Relaxed structures from a DFT study of interstitial Cl inside the layer in free-standing monolayer BiOCl

They can include metastable forms and reference structures, such as a clean host or a free molecule. Learned potentials proposed many of the starting structures, and made any amorphous part.

A slab (Bi50Cl51O50, charge +2, net moment 1 μB), relaxed in r2SCAN+rVV10:
151
Lattice="19.2536 0 0 0 19.2536 0 0 0 21" pbc="T T F"
Cl 4.275 19.001 7.276
Cl 0.365 0.446 7.605
Cl 3.932 15.287 7.68
Cl 7.817 0.009 7.905
Cl 3.7 3.754 7.854
Cl 7.709 3.861 7.912
Cl 3.821 7.723 7.949
Cl 7.704 7.708 7.948
Cl 7.819 15.368 7.888
Cl 11.59 3.855 7.983
Cl 19.246 3.899 7.985
Cl 11.578 7.69 7.984
Cl 15.43 7.666 8.021
Cl 19.22 7.696 8.01
Cl 3.834 11.525 7.97
Cl 7.736 11.536 7.952
Cl 19.201 11.55 8.022
Cl 11.601 11.555 8.002
Cl 15.399 11.553 8.042
Cl 11.632 15.418 8.011
Cl 11.618 19.239 8
Cl 15.441 3.808 8.063
Cl 15.489 15.525 8.067
Cl 19.209 15.534 8.14
Cl 15.436 19.234 8.127
Bi 2.541 17.497 8.425
Bi 5.848 2.002 9.245
Bi 6.004 17.262 9.186
Bi 9.663 1.934 9.309
Bi 1.805 2.13 9.271
Bi 5.8 5.841 9.311
Bi 9.639 5.797 9.32
Bi 1.925 5.887 9.334
Bi 5.775 9.643 9.313
Bi 9.633 9.63 9.344
Bi 5.811 13.43 9.297
Bi 9.653 13.465 9.347
Bi 9.705 17.321 9.324
Bi 13.488 1.949 9.388
Bi 13.467 5.786 9.363
Bi 17.31 5.781 9.402
Bi 13.474 9.619 9.383
Bi 17.309 9.623 9.389
Bi 1.924 9.676 9.352
Bi 13.464 13.443 9.423
Bi 1.849 13.493 9.391
Bi 13.464 17.328 9.427
Bi 17.328 1.897 9.542
Bi 17.298 13.45 9.465
Bi 17.208 17.198 9.537
O 2.464 0.103 9.803
O 3.871 17.22 10.186
O 5.77 19.245 10.418
O 7.688 1.937 10.53
O 3.892 2.038 10.513
O 5.799 3.879 10.527
O 3.871 13.504 10.535
O 5.853 15.396 10.486
Cl 0.887 18.21 10.503
O 9.641 0.018 10.583
O 11.542 1.95 10.633
O 1.938 3.926 10.612
O 9.61 3.863 10.589
O 0.006 5.784 10.644
O 3.87 5.797 10.567
O 7.694 5.796 10.574
O 11.537 5.778 10.613
O 1.925 7.722 10.623
O 5.782 7.712 10.578
O 9.622 7.701 10.605
O 3.855 9.642 10.6
O 7.704 9.635 10.594
O 11.55 9.612 10.638
O 19.247 9.629 10.649
O 9.642 11.542 10.621
O 1.917 11.573 10.638
O 5.786 11.557 10.583
O 7.722 13.455 10.582
O 9.641 15.389 10.605
O 7.752 17.335 10.552
O 13.434 0.011 10.681
O 15.355 1.943 10.725
O 0.091 1.97 10.65
O 17.333 3.815 10.716
O 13.466 3.875 10.663
O 15.403 5.767 10.666
O 13.473 7.682 10.65
O 17.322 7.694 10.662
O 15.387 9.605 10.67
O 13.461 11.53 10.664
O 17.295 11.521 10.698
O 15.366 13.443 10.729
O 19.21 13.418 10.696
O 11.563 13.47 10.657
O 1.839 15.285 10.71
O 13.49 15.396 10.701
O 17.225 15.35 10.737
O 11.545 17.325 10.662
O 15.387 17.355 10.786
O 17.308 0.135 10.979
O 18.871 17.231 11.16
Bi 3.888 0.044 11.574
Bi 3.827 15.47 11.691
Bi 7.687 0.003 11.815
Bi 3.906 3.875 11.834
Bi 7.71 3.873 11.832
Bi 7.688 15.378 11.846
Bi 11.476 0.023 11.923
Bi 0.062 3.903 11.91
Bi 11.521 3.866 11.894
Bi 15.348 3.904 11.941
Bi 3.862 7.724 11.875
Bi 7.707 7.717 11.868
Bi 11.54 7.696 11.899
Bi 15.392 7.702 11.936
Bi 19.251 7.701 11.925
Bi 7.708 11.548 11.877
Bi 11.536 11.526 11.922
Bi 19.239 11.482 11.946
Bi 3.872 11.579 11.861
Bi 11.518 15.392 11.931
Bi 15.207 0.029 12.023
Bi 15.382 11.506 11.974
Bi 15.345 15.32 12.007
Bi 0.166 15.21 12.113
Bi 18.76 0.077 12.605
Cl 1.976 1.833 13.139
Cl 5.696 1.827 13.127
Cl 5.74 17.397 13.072
Cl 9.546 1.916 13.229
Cl 5.783 5.768 13.216
Cl 9.572 5.765 13.239
Cl 5.767 9.641 13.226
Cl 5.775 13.522 13.18
Cl 9.563 17.366 13.233
Cl 13.39 1.967 13.334
Cl 1.953 5.795 13.256
Cl 13.45 5.77 13.292
Cl 17.353 5.784 13.291
Cl 1.966 9.625 13.255
Cl 9.6 9.616 13.259
Cl 13.444 9.59 13.3
Cl 17.33 9.592 13.312
Cl 1.983 13.426 13.342
Cl 9.595 13.483 13.255
Cl 13.439 13.458 13.326
Cl 1.909 17.172 13.338
Cl 13.388 17.352 13.333
Cl 17.271 13.389 13.361
Cl 17.315 2.024 13.602
Cl 17.152 17.556 13.724

A slab (Bi50Cl51O50, charge +2, net moment 1 μB), relaxed in rev-vdW-DF2:
151
Lattice="19.3842 0 0 0 19.3842 0 0 0 21" pbc="T T F"
Cl 15.369 15.367 7.46
Cl 19.377 15.499 7.729
Cl 15.495 19.362 7.722
Cl 11.573 0.024 7.804
Cl 11.619 3.888 7.827
Cl 15.558 3.858 7.832
Cl 7.742 7.742 7.833
Cl 11.624 7.74 7.824
Cl 15.529 7.729 7.827
Cl 0.025 11.574 7.804
Cl 3.889 11.618 7.827
Cl 7.74 11.623 7.824
Cl 11.606 11.606 7.799
Cl 15.502 11.559 7.779
Cl 7.728 15.53 7.827
Cl 11.558 15.501 7.779
Cl 3.859 15.557 7.83
Cl 3.851 0.022 7.93
Cl 7.72 0.002 7.856
Cl 0.06 0.062 7.897
Cl 0.019 3.852 7.928
Cl 3.864 3.864 7.917
Cl 7.729 3.869 7.857
Cl 0.002 7.72 7.856
Cl 3.868 7.727 7.857
Bi 17.022 17.03 8.626
Bi 17.475 13.431 9.135
Bi 13.428 17.475 9.134
Bi 9.664 1.956 9.209
Bi 13.516 2.001 9.193
Bi 17.407 2.096 9.246
Bi 5.83 5.83 9.225
Bi 9.678 5.833 9.212
Bi 13.539 5.847 9.218
Bi 17.439 5.871 9.233
Bi 1.956 9.665 9.21
Bi 5.833 9.678 9.212
Bi 9.687 9.687 9.204
Bi 13.553 9.677 9.189
Bi 17.435 9.659 9.186
Bi 2 13.515 9.192
Bi 5.847 13.539 9.218
Bi 13.507 13.508 9.163
Bi 9.676 13.553 9.188
Bi 2.092 17.398 9.241
Bi 5.869 17.44 9.233
Bi 9.657 17.435 9.186
Bi 5.803 1.965 9.265
Bi 1.966 5.804 9.266
Bi 1.933 1.932 9.394
O 15.473 17.39 10.249
O 17.394 15.475 10.253
O 13.535 -0.001 10.431
O 0 13.534 10.431
O 15.492 13.532 10.378
O 13.53 15.491 10.379
O 9.68 0.008 10.488
O 17.151 0.289 10.494
O 7.755 1.951 10.528
O 11.622 1.952 10.493
O 15.409 2.037 10.501
O 5.831 3.902 10.54
O 9.691 3.888 10.504
O 13.526 3.92 10.499
O 3.901 5.83 10.54
O 7.76 5.824 10.514
O 11.612 5.835 10.5
O 15.493 5.826 10.507
O 19.376 5.842 10.535
O 1.951 7.755 10.529
O 5.824 7.759 10.515
O 9.687 7.759 10.5
O 13.558 7.756 10.496
O 17.438 7.766 10.512
O 0.008 9.681 10.488
O 3.888 9.69 10.504
O 7.759 9.687 10.5
O 11.622 9.687 10.485
O 15.495 9.691 10.471
O 1.953 11.621 10.493
O 5.835 11.611 10.5
O 9.686 11.622 10.485
O 13.545 11.616 10.459
O 17.454 11.605 10.464
O 3.921 13.525 10.5
O 11.615 13.544 10.459
O 7.755 13.558 10.496
O 2.039 15.407 10.499
O 5.824 15.494 10.507
O 9.691 15.495 10.471
O 0.297 17.155 10.505
O 7.765 17.438 10.512
O 11.603 17.454 10.465
Cl 18.415 18.415 10.5
O 5.842 19.376 10.535
O 3.915 1.955 10.62
O 1.954 3.915 10.621
O 17.446 3.913 10.569
O 3.909 17.447 10.568
O 0.05 1.973 10.747
O 1.97 0.058 10.75
Bi 15.513 15.513 11.605
Bi 15.48 11.642 11.734
Bi 11.642 15.48 11.734
Bi 7.787 0.011 11.813
Bi 11.576 0.006 11.766
Bi 15.351 0.046 11.757
Bi 3.939 3.938 11.837
Bi 7.769 3.893 11.811
Bi 11.599 3.907 11.781
Bi 15.446 3.931 11.807
Bi 0.011 7.789 11.814
Bi 3.893 7.769 11.811
Bi 7.759 7.759 11.796
Bi 11.613 7.768 11.788
Bi 15.49 7.782 11.79
Bi 0.007 11.577 11.766
Bi 3.907 11.599 11.782
Bi 7.768 11.613 11.788
Bi 11.616 11.616 11.774
Bi 0.041 15.351 11.755
Bi 3.93 15.445 11.807
Bi 7.781 15.49 11.79
Bi 19.356 4.018 11.865
Bi 4.015 19.354 11.865
Bi 0.421 0.421 12.374
Cl 13.578 9.718 13.143
Cl 17.444 9.727 13.144
Cl 9.717 13.577 13.143
Cl 13.582 13.582 13.082
Cl 17.425 13.593 13.071
Cl 9.726 17.444 13.144
Cl 13.595 17.426 13.071
Cl 17.384 17.384 13.104
Cl 5.888 1.945 13.22
Cl 9.718 1.917 13.172
Cl 13.588 1.887 13.169
Cl 5.84 5.84 13.201
Cl 9.707 5.822 13.175
Cl 13.557 5.828 13.172
Cl 1.944 5.888 13.221
Cl 17.421 5.872 13.196
Cl 1.916 9.717 13.173
Cl 5.823 9.705 13.176
Cl 9.704 9.704 13.167
Cl 1.89 13.586 13.168
Cl 5.827 13.558 13.172
Cl 5.872 17.422 13.195
Cl 17.454 1.947 13.271
Cl 1.952 17.467 13.277
Cl 2.077 2.082 13.54

A slab (Bi50Cl51O50, charge +1), relaxed in r2SCAN+rVV10:
151
Lattice="19.2536 0 0 0 19.2536 0 0 0 21" pbc="T T F"
Cl 15.133 19.03 7.252
Cl 15.354 15.295 7.526
Cl 19.2 0.234 7.643
Cl 0.078 3.94 7.749
Cl 15.338 3.965 7.71
Cl 7.669 3.845 7.831
Cl 11.512 3.873 7.756
Cl 0.043 7.721 7.847
Cl 7.679 7.706 7.833
Cl 11.516 7.741 7.793
Cl 15.407 7.754 7.788
Cl 15.42 11.539 7.83
Cl 11.517 11.556 7.811
Cl 11.446 15.363 7.753
Cl 11.444 19.233 7.752
Cl 3.853 3.81 7.904
Cl 3.847 7.688 7.865
Cl 0.043 11.554 7.876
Cl 3.86 11.564 7.9
Cl 7.651 11.57 7.858
Cl 7.616 15.415 7.874
Cl 7.633 19.218 7.86
Cl 0.037 15.512 8.015
Cl 3.765 15.508 7.976
Cl 3.826 19.197 8.012
Bi 16.78 17.375 8.413
Bi 17.485 2.117 8.963
Bi 13.42 2.011 9.083
Bi 13.461 5.832 9.128
Bi 13.264 17.268 9.07
Bi 9.593 1.933 9.168
Bi 1.942 5.763 9.233
Bi 5.786 5.782 9.222
Bi 9.615 5.801 9.179
Bi 17.313 5.86 9.155
Bi 1.941 9.618 9.249
Bi 5.777 9.617 9.246
Bi 9.618 9.632 9.208
Bi 13.475 9.64 9.179
Bi 17.329 9.66 9.21
Bi 13.444 13.427 9.184
Bi 9.597 13.463 9.219
Bi 9.542 17.311 9.186
Bi 5.761 1.946 9.252
Bi 5.78 13.446 9.292
Bi 1.957 13.463 9.339
Bi 17.416 13.474 9.275
Bi 5.754 17.319 9.306
Bi 1.899 1.868 9.38
Bi 1.975 17.254 9.518
O 16.902 0.078 9.782
O 15.385 17.197 10.093
O 15.318 1.995 10.333
O 13.474 19.228 10.282
O 9.617 0.01 10.439
O 11.57 1.934 10.383
O 19.158 2.031 10.378
O 9.641 3.855 10.44
O 13.442 3.887 10.359
O 17.29 3.927 10.397
O 11.539 5.797 10.434
O 15.37 5.814 10.398
O 13.46 7.726 10.437
O 15.39 13.505 10.42
O 13.409 15.394 10.371
O 11.504 17.325 10.415
O 7.715 1.941 10.492
O 1.941 3.823 10.548
O 5.794 3.873 10.515
O 3.861 5.77 10.512
O 7.72 5.778 10.475
O 19.248 5.769 10.458
O 1.93 7.69 10.509
O 5.787 7.685 10.507
O 9.627 7.71 10.461
O 17.325 7.707 10.461
O 0.004 9.621 10.504
O 3.867 9.601 10.528
O 7.702 9.618 10.503
O 11.541 9.642 10.458
O 15.397 9.637 10.455
O 5.788 11.53 10.531
O 9.608 11.55 10.491
O 13.467 11.558 10.454
O 17.333 11.556 10.506
O 7.687 13.472 10.526
O 11.534 13.454 10.452
O 9.614 15.386 10.475
O 7.711 17.317 10.528
Cl 18.283 18.313 10.485
O 5.823 0.003 10.555
O 3.921 1.934 10.6
O 1.959 11.516 10.566
O 0.035 13.4 10.563
O 3.886 13.439 10.605
O 2.005 15.324 10.634
O 17.425 15.313 10.571
O 5.758 15.393 10.585
O 3.85 17.352 10.692
O 1.945 0.132 10.883
O 0.454 17.258 11.215
Bi 15.342 0.085 11.471
Bi 15.375 3.865 11.622
Bi 15.435 15.456 11.59
Bi 11.566 0.006 11.664
Bi 19.17 3.849 11.689
Bi 7.73 3.865 11.747
Bi 11.548 3.881 11.672
Bi 11.552 7.71 11.719
Bi 15.385 7.71 11.716
Bi 11.542 11.544 11.745
Bi 15.388 11.566 11.734
Bi 11.568 15.38 11.716
Bi 7.783 0.014 11.78
Bi 3.882 3.9 11.787
Bi 3.853 7.688 11.786
Bi 7.711 7.696 11.757
Bi 19.251 7.667 11.755
Bi 0.015 11.47 11.808
Bi 3.866 11.494 11.837
Bi 7.712 11.527 11.785
Bi 7.735 15.393 11.799
Bi 4.066 0.065 11.903
Bi 3.908 15.312 11.884
Bi 19.106 15.222 11.99
Bi 0.557 19.167 12.575
Cl 17.285 1.815 12.945
Cl 13.568 1.815 12.997
Cl 13.504 17.383 12.959
Cl 9.713 1.914 13.094
Cl 1.908 5.788 13.136
Cl 9.678 5.759 13.108
Cl 13.469 5.765 13.065
Cl 17.283 5.773 13.087
Cl 9.649 9.621 13.133
Cl 13.481 9.638 13.1
Cl 17.286 9.607 13.118
Cl 9.659 13.48 13.135
Cl 13.475 13.513 13.063
Cl 9.696 17.362 13.108
Cl 5.885 1.966 13.216
Cl 5.813 5.774 13.156
Cl 1.922 9.575 13.175
Cl 5.811 9.587 13.172
Cl 17.242 13.388 13.206
Cl 5.815 13.454 13.209
Cl 5.889 17.347 13.216
Cl 1.988 13.364 13.254
Cl 17.386 17.096 13.329
Cl 1.982 2.035 13.433
Cl 2.218 17.55 13.748

A slab (Bi50Cl51O50, charge +1), relaxed in rev-vdW-DF2:
151
Lattice="19.3842 0 0 0 19.3842 0 0 0 21" pbc="T T F"
Cl 4.179 19.116 7.218
Cl 3.932 15.382 7.53
Cl 0.028 0.233 7.663
Cl 3.925 3.978 7.714
Cl 7.864 15.466 7.749
Cl 7.867 19.363 7.749
Cl 7.79 3.898 7.757
Cl 11.661 3.874 7.831
Cl 19.302 3.973 7.766
Cl 3.872 7.802 7.791
Cl 7.785 7.788 7.794
Cl 11.651 7.76 7.833
Cl 19.344 7.773 7.848
Cl 3.865 11.609 7.827
Cl 7.791 11.629 7.81
Cl 15.503 3.844 7.903
Cl 15.508 7.744 7.865
Cl 11.679 11.647 7.858
Cl 15.5 11.647 7.9
Cl 19.339 11.631 7.875
Cl 11.718 15.52 7.873
Cl 11.7 19.35 7.858
Cl 15.594 15.613 7.974
Cl 19.345 15.62 8.01
Cl 15.539 19.33 8.013
Bi 2.492 17.495 8.414
Bi 1.786 2.127 9.003
Bi 5.869 2.027 9.091
Bi 5.829 5.871 9.14
Bi 6.033 17.383 9.07
Bi 9.726 1.947 9.175
Bi 9.702 5.839 9.188
Bi 13.559 5.825 9.228
Bi 17.43 5.804 9.243
Bi 1.949 5.898 9.169
Bi 1.938 9.722 9.218
Bi 5.817 9.703 9.188
Bi 9.701 9.697 9.217
Bi 5.85 13.515 9.189
Bi 9.722 13.553 9.228
Bi 9.775 17.431 9.194
Bi 13.584 1.961 9.261
Bi 13.568 9.684 9.255
Bi 17.43 9.686 9.258
Bi 13.565 13.541 9.301
Bi 1.86 13.563 9.276
Bi 17.417 13.555 9.347
Bi 13.586 17.437 9.312
Bi 17.474 1.887 9.386
Bi 17.388 17.373 9.516
O 2.395 0.062 9.766
O 3.906 17.315 10.117
O 3.942 2.016 10.347
O 5.818 19.363 10.294
O 7.736 1.948 10.404
O 0.09 2.017 10.445
O 5.848 3.91 10.387
O 1.966 3.955 10.432
O 3.908 5.849 10.427
O 3.891 13.587 10.436
O 5.886 15.493 10.389
O 7.803 17.443 10.438
O 9.701 0.011 10.46
O 11.618 1.956 10.514
O 9.679 3.882 10.462
O 13.549 3.902 10.537
O 0.004 5.815 10.486
O 7.764 5.835 10.456
O 11.612 5.819 10.498
O 15.495 5.812 10.535
O 13.558 7.741 10.531
O 17.438 7.746 10.534
O 1.942 7.761 10.489
O 5.831 7.774 10.462
O 9.692 7.761 10.486
O 3.883 9.7 10.48
O 7.764 9.705 10.483
O 11.63 9.684 10.527
O 19.38 9.684 10.525
O 1.934 11.632 10.528
O 5.828 11.633 10.479
O 9.711 11.626 10.514
O 7.774 13.543 10.475
O 9.705 15.491 10.497
Cl 0.965 18.405 10.505
O 13.519 0.004 10.573
O 15.438 1.952 10.621
O 17.434 3.858 10.576
O 15.491 9.671 10.552
O 13.558 11.611 10.557
O 17.414 11.596 10.588
O 15.474 13.535 10.627
O 19.354 13.491 10.584
O 11.643 13.564 10.55
O 1.848 15.421 10.576
O 13.585 15.497 10.607
O 11.622 17.435 10.551
O 17.377 15.432 10.665
O 15.502 17.467 10.715
O 17.415 0.129 10.889
O 18.936 17.379 11.236
Bi 3.929 0.067 11.487
Bi 3.849 15.56 11.624
Bi 7.735 0.009 11.699
Bi 0.078 3.885 11.739
Bi 3.905 3.889 11.669
Bi 7.756 3.904 11.712
Bi 11.547 0.016 11.818
Bi 11.6 3.892 11.785
Bi 15.471 3.93 11.823
Bi 0 7.724 11.797
Bi 11.621 7.748 11.796
Bi 15.505 7.743 11.825
Bi 3.892 7.76 11.757
Bi 7.754 7.761 11.758
Bi 19.374 11.548 11.846
Bi 3.893 11.642 11.771
Bi 7.763 11.621 11.784
Bi 11.62 11.607 11.825
Bi 7.739 15.484 11.75
Bi 11.596 15.499 11.837
Bi 15.289 0.061 11.94
Bi 15.492 11.575 11.874
Bi 15.452 15.42 11.921
Bi 0.155 15.315 12.016
Bi 18.835 19.359 12.584
Cl 1.98 1.826 13.006
Cl 5.73 1.834 13.034
Cl 5.783 17.5 12.996
Cl 9.603 1.925 13.139
Cl 1.983 5.816 13.14
Cl 5.823 5.798 13.113
Cl 5.814 9.702 13.148
Cl 5.82 13.602 13.108
Cl 9.642 5.798 13.154
Cl 13.531 5.816 13.203
Cl 17.458 5.837 13.187
Cl 17.449 9.644 13.224
Cl 1.979 9.672 13.167
Cl 9.67 9.685 13.18
Cl 13.536 9.658 13.219
Cl 9.66 13.572 13.181
Cl 9.621 17.481 13.153
Cl 13.458 1.979 13.262
Cl 2.019 13.471 13.252
Cl 13.529 13.547 13.256
Cl 17.396 13.467 13.299
Cl 1.922 17.212 13.34
Cl 13.455 17.467 13.262
Cl 17.394 2.065 13.487
Cl 17.158 17.721 13.782

A slab (Bi50Cl51O50, net moment 1 μB), relaxed in r2SCAN+rVV10:
151
Lattice="19.2536 0 0 0 19.2536 0 0 0 21" pbc="T T F"
Bi 17.227 17.49 7.333
Cl 15.227 19.201 7.357
Cl 19.105 0.148 7.522
Cl 15.411 15.394 7.948
Cl 7.677 3.846 8.037
Cl 0.021 3.915 8.021
Cl 11.528 3.878 8.014
Cl 15.379 3.954 7.974
Cl 7.683 7.696 8.047
Cl 11.539 7.732 8.042
Cl 11.498 0.006 8.051
Cl 3.828 3.814 8.071
Cl 0.015 7.724 8.07
Cl 3.839 7.689 8.065
Cl 15.408 7.753 8.056
Cl 0.017 11.542 8.11
Cl 3.876 11.542 8.085
Cl 15.417 11.542 8.097
Cl 7.692 11.558 8.067
Cl 11.533 11.551 8.066
Cl 3.851 15.415 8.109
Cl 7.685 15.416 8.083
Cl 11.523 15.387 8.061
Cl 19.23 15.495 8.073
Cl 3.849 19.231 8.123
Cl 7.68 19.224 8.063
Bi 17.307 2.128 9.346
Bi 5.759 1.924 9.428
Bi 9.615 1.929 9.407
Bi 13.427 2.01 9.407
Bi 1.908 5.774 9.449
Bi 5.769 5.774 9.434
Bi 9.613 5.795 9.423
Bi 13.461 5.834 9.42
Bi 17.32 5.87 9.433
Bi 9.654 17.321 9.433
Bi 1.899 1.908 9.515
Bi 1.928 9.621 9.475
Bi 5.78 9.613 9.459
Bi 9.626 9.63 9.452
Bi 13.484 9.653 9.462
Bi 17.331 9.697 9.478
Bi 1.973 13.424 9.529
Bi 5.8 13.449 9.479
Bi 13.467 13.447 9.492
Bi 9.636 13.471 9.463
Bi 5.788 17.309 9.467
Bi 13.511 17.27 9.498
Bi 17.356 13.561 9.586
Bi 1.963 17.221 9.622
O 16.668 0.096 10.116
Cl 17.918 18.235 10.389
O 13.482 0.065 10.644
O 15.346 2.069 10.625
O 5.793 -0.002 10.721
O 9.632 0.007 10.689
O 3.857 1.928 10.719
O 7.703 1.928 10.693
O 19.154 1.895 10.679
O 11.546 1.959 10.665
O 1.905 3.809 10.714
O 5.773 3.849 10.704
O 9.619 3.863 10.679
O 13.427 3.902 10.665
O 17.313 3.919 10.681
O -0.001 5.785 10.707
O 3.839 5.756 10.712
O 7.695 5.771 10.692
O 11.531 5.807 10.689
O 15.381 5.81 10.683
O 1.93 7.695 10.726
O 5.773 7.677 10.714
O 9.613 7.701 10.705
O 13.468 7.724 10.714
O 17.327 7.72 10.727
O 0.01 9.631 10.745
O 3.871 9.603 10.735
O 7.699 9.608 10.726
O 11.537 9.629 10.717
O 15.402 9.648 10.737
O 5.807 11.528 10.731
O 9.61 11.542 10.724
O 13.46 11.552 10.745
O 7.709 13.481 10.741
O 11.534 13.451 10.735
O 15.377 13.483 10.744
O 13.435 15.35 10.708
O 9.647 15.405 10.725
O 7.715 17.322 10.717
O 11.583 17.338 10.716
O 1.937 0.047 10.831
O 1.968 11.526 10.77
O 17.341 11.578 10.781
O 0.064 13.446 10.785
O 3.906 13.425 10.776
O 2.033 15.296 10.777
O 5.776 15.393 10.755
O 3.851 17.323 10.807
O 15.194 17.274 10.879
O 17.378 15.25 10.97
O 0.388 17.185 11.146
Bi 11.524 3.884 11.949
Bi 15.361 3.874 11.943
Bi 15.284 19.242 11.903
Bi 3.964 0.012 12.03
Bi 7.737 0.003 11.967
Bi 11.541 0.018 11.961
Bi 7.702 3.849 11.952
Bi 19.195 3.814 11.957
Bi 3.859 3.863 11.97
Bi 0.002 7.68 11.996
Bi 3.85 7.682 11.99
Bi 7.698 7.689 11.978
Bi 11.539 7.712 11.977
Bi 15.395 7.721 11.984
Bi 0.014 11.518 12.048
Bi 3.883 11.504 12.036
Bi 7.714 11.533 11.998
Bi 11.542 11.545 12.013
Bi 15.403 11.583 12.03
Bi 3.904 15.332 12.043
Bi 7.733 15.405 11.992
Bi 11.573 15.395 11.996
Bi 15.459 15.462 12.036
Bi 19.207 15.296 12.164
Bi 0.31 19.167 12.305
Cl 9.642 1.928 13.347
Cl 17.316 1.928 13.271
Cl 13.466 1.956 13.323
Cl 5.797 1.937 13.381
Cl 1.921 1.956 13.446
Cl 5.773 5.746 13.367
Cl 1.921 5.757 13.357
Cl 9.621 5.767 13.36
Cl 13.448 5.788 13.351
Cl 17.33 5.778 13.354
Cl 1.952 9.583 13.401
Cl 5.8 9.582 13.395
Cl 9.612 9.604 13.385
Cl 13.462 9.616 13.38
Cl 17.325 9.602 13.385
Cl 13.411 13.432 13.399
Cl 5.816 13.462 13.409
Cl 9.626 13.479 13.385
Cl 5.821 17.364 13.394
Cl 9.645 17.373 13.357
Cl 13.376 17.435 13.441
Cl 17.338 13.303 13.53
Cl 2.037 13.373 13.461
Cl 17.363 17.24 13.507
Cl 2.077 17.511 13.667

A slab (Bi50Cl51O50, net moment 1 μB), relaxed in rev-vdW-DF2:
151
Lattice="19.3842 0 0 0 19.3842 0 0 0 21" pbc="T T F"
Bi 17.348 17.604 7.333
Cl 15.313 19.298 7.334
Cl 19.22 0.156 7.507
Cl 15.515 15.491 7.947
Cl 0.024 3.939 8.033
Cl 7.728 3.876 8.043
Cl 11.606 3.909 8.02
Cl 15.493 3.972 7.98
Cl 11.57 0.016 8.053
Cl 3.852 3.845 8.073
Cl 3.865 7.74 8.072
Cl 7.735 7.749 8.054
Cl 0.014 7.771 8.076
Cl 11.621 7.781 8.05
Cl 15.515 7.8 8.064
Cl 0.024 11.617 8.113
Cl 3.902 11.619 8.09
Cl 7.746 11.632 8.073
Cl 11.611 11.622 8.071
Cl 15.518 11.613 8.1
Cl 3.884 15.516 8.107
Cl 7.741 15.517 8.084
Cl 11.598 15.49 8.064
Cl 19.369 15.603 8.053
Cl 3.873 19.37 8.117
Cl 7.734 19.362 8.064
Bi 5.804 1.937 9.441
Bi 9.68 1.941 9.421
Bi 13.511 2.027 9.422
Bi 17.42 2.136 9.368
Bi 5.809 5.816 9.449
Bi 9.678 5.835 9.44
Bi 13.552 5.876 9.437
Bi 17.44 5.907 9.45
Bi 9.722 17.439 9.445
Bi 1.928 1.93 9.519
Bi 1.923 5.817 9.463
Bi 1.941 9.689 9.49
Bi 5.819 9.681 9.476
Bi 9.69 9.697 9.468
Bi 13.576 9.718 9.476
Bi 17.449 9.761 9.492
Bi 1.988 13.514 9.54
Bi 5.839 13.543 9.492
Bi 13.556 13.535 9.502
Bi 9.701 13.563 9.476
Bi 5.831 17.426 9.475
Bi 13.605 17.388 9.508
Bi 17.47 13.654 9.595
Bi 1.983 17.337 9.615
O 16.757 0.091 10.112
Cl 18.041 18.335 10.391
O 5.834 -0.002 10.742
O 9.697 0.008 10.715
O 13.568 0.068 10.663
O 3.883 1.945 10.744
O 7.754 1.942 10.721
O 19.293 1.884 10.723
O 11.623 1.976 10.696
O 15.448 2.087 10.653
O 1.916 3.837 10.744
O 5.813 3.877 10.733
O 9.683 3.892 10.71
O 13.517 3.932 10.699
O 17.437 3.942 10.718
O 0 5.825 10.741
O 3.865 5.796 10.742
O 7.747 5.812 10.724
O 11.61 5.849 10.719
O 15.489 5.846 10.715
O 5.811 7.731 10.745
O 9.678 7.755 10.739
O 13.563 7.775 10.746
O 11.617 9.693 10.747
O 13.528 15.45 10.734
O 7.768 17.441 10.742
O 11.66 17.454 10.743
O 1.96 0.042 10.831
O 1.943 7.749 10.757
O 17.446 7.774 10.757
O 0.01 9.697 10.775
O 3.896 9.671 10.766
O 7.75 9.674 10.757
O 15.509 9.714 10.767
O 1.98 11.606 10.798
O 5.845 11.607 10.762
O 9.677 11.619 10.754
O 13.553 11.628 10.776
O 17.459 11.659 10.808
O 0.064 13.542 10.808
O 3.932 13.518 10.802
O 11.612 13.54 10.764
O 7.763 13.571 10.769
O 15.48 13.572 10.767
O 2.041 15.407 10.804
O 5.82 15.498 10.778
O 9.712 15.51 10.751
O 3.885 17.438 10.823
O 15.295 17.391 10.906
O 17.489 15.359 10.987
O 0.362 17.308 11.127
Bi 15.397 19.379 11.931
Bi 7.789 0.002 12.008
Bi 11.624 0.014 12.004
Bi 3.889 3.89 12.014
Bi 7.755 3.876 11.997
Bi 11.601 3.911 11.997
Bi 15.463 3.906 11.99
Bi 19.332 3.854 12.006
Bi 0.002 7.741 12.042
Bi 3.876 7.737 12.035
Bi 7.75 7.743 12.025
Bi 11.618 7.766 12.023
Bi 15.501 7.776 12.03
Bi 7.766 11.614 12.043
Bi 7.785 15.51 12.033
Bi 11.653 15.501 12.039
Bi 3.983 0.004 12.066
Bi 0.012 11.604 12.091
Bi 3.909 11.587 12.08
Bi 11.621 11.624 12.058
Bi 15.509 11.662 12.073
Bi 3.927 15.444 12.085
Bi 15.558 15.566 12.075
Bi 19.337 15.411 12.191
Bi 0.292 19.348 12.302
Cl 17.443 1.926 13.323
Cl 5.831 1.949 13.429
Cl 9.705 1.942 13.398
Cl 13.554 1.973 13.372
Cl 1.931 5.791 13.412
Cl 5.809 5.784 13.421
Cl 9.684 5.807 13.416
Cl 13.542 5.825 13.406
Cl 17.452 5.811 13.41
Cl 5.835 9.65 13.449
Cl 9.678 9.669 13.439
Cl 13.557 9.679 13.434
Cl 17.446 9.665 13.439
Cl 9.69 13.57 13.437
Cl 5.862 17.482 13.441
Cl 9.708 17.491 13.406
Cl 1.933 1.959 13.495
Cl 1.964 9.649 13.455
Cl 2.046 13.476 13.507
Cl 13.502 13.524 13.452
Cl 5.856 13.556 13.46
Cl 17.472 17.371 13.533
Cl 13.45 17.55 13.49
Cl 17.465 13.391 13.577
Cl 2.098 17.612 13.667
